Relaxed surfaces of InBi (F-43m)

Miller indices refer to the conventional cell with roughly a = 6.7 Å. A slab's termination, or an adsorbate's site, needn't be the most stable one. Unless it was free, the lattice is the bulk crystal's, which may come from another functional.

A (110) slab (7 Bi and 7 In atoms), relaxed in r2SCAN+rVV10:
14
Lattice="4.7478 0 0 0 6.7144 0 0 0 28.7034" pbc="T T F"
Bi 0 0.124 6.912
In 2.374 5.432 7.817
In 0 1.522 9.47
Bi 2.374 3.218 9.663
Bi 0 6.656 11.944
In 2.374 4.963 12.001
In 0 1.588 14.352
Bi 2.374 3.269 14.352
In 2.374 4.963 16.702
Bi 0 6.656 16.76
Bi 2.374 3.218 19.041
In 0 1.522 19.234
In 2.374 5.432 20.887
Bi 0 0.124 21.792

A (100) slab (10 Bi and 10 In atoms), relaxed in r2SCAN+rVV10:
20
Lattice="6.7144 0 0 0 6.7144 0 0 0 31.246" pbc="T T F"
In 5.036 1.679 8.712
Bi 0.298 3.647 8.783
Bi 3.059 6.425 8.783
In 5.036 5.036 10.547
In 1.679 1.679 10.566
Bi 6.689 0.015 12.266
Bi 3.382 3.342 12.266
In 1.679 5.036 13.902
In 5.036 1.679 13.98
Bi 3.327 0 15.623
Bi 0.03 3.357 15.623
In 1.679 1.679 17.344
In 5.036 5.036 17.266
Bi 3.382 3.372 18.98
Bi 6.689 6.7 18.98
In 5.036 1.679 20.699
In 1.679 5.036 20.68
Bi 3.059 0.29 22.463
Bi 0.298 3.067 22.463
In 5.036 5.036 22.534

A (210) slab (20 Bi and 20 In atoms), relaxed in r2SCAN+rVV10:
40
Lattice="6.7144 0 0 0 15.0139 0 0 0 29.4739" pbc="T T F"
Bi 0.499 0.519 7.449
Bi 2.717 2.449 8.322
Bi 6.602 10.571 8.363
In 1.281 13.077 8.742
In 4.979 0.696 9.377
Bi 0.07 6.087 9.761
In 1.414 8.694 9.946
In 4.817 3.738 10.291
Bi 3.569 13.418 10.461
In 1.578 3.713 10.81
In 5.278 11.114 10.903
Bi 6.673 1.445 11.797
Bi 3.551 8.988 11.85
In 5.231 6.608 12.206
In 1.819 14.319 12.615
Bi 3.348 4.483 13.131
Bi 0.15 12.006 13.178
In 5.01 2.231 14.026
In 1.804 9.79 14.07
Bi 0.044 7.494 14.536
Bi 3.401 0.013 14.938
In 1.652 5.276 15.447
In 5.161 12.731 15.404
Bi 6.705 3.024 16.343
Bi 3.508 10.515 16.296
In 5.176 8.201 16.859
In 1.873 0.899 17.268
Bi 0.194 13.533 17.624
Bi 3.316 6.062 17.677
In 1.921 11.407 18.57
In 4.935 3.794 18.664
Bi 0.211 9.103 19.013
In 1.46 3.769 19.183
In 4.771 13.827 19.527
Bi 3.427 1.42 19.713
In 1.622 6.811 20.097
In 4.638 9.444 20.732
Bi 3.245 11.95 21.111
Bi 6.074 5.058 21.152
Bi 3.856 6.988 22.025

A (331) slab (10 Bi and 10 In atoms), relaxed in r2SCAN+rVV10 with the first 8 atoms held:
20
Lattice="4.7478 0 0 2.3739 10.3476 0 0 0 28.7086" pbc="T T F"
Bi 4.748 1.089 11.851
In 4.748 9.803 12.236
Bi 2.374 4.901 13.392
In 4.748 3.268 13.777
Bi 4.748 8.714 14.932
In 2.374 7.08 15.317
Bi 4.748 2.178 16.472
In 2.374 0.545 16.857
Bi 4.748 0.169 7.059
In 4.748 9.372 8.233
Bi 2.374 3.869 8.451
In 4.748 2.274 9.129
Bi 4.748 7.514 10.459
In 2.374 5.793 10.562
Bi 2.374 5.786 17.96
In 4.748 4.188 18.58
In 2.374 8.239 19.416
Bi 4.748 9.851 19.664
In 2.374 2.098 20.945
Bi 4.748 3.651 21.464
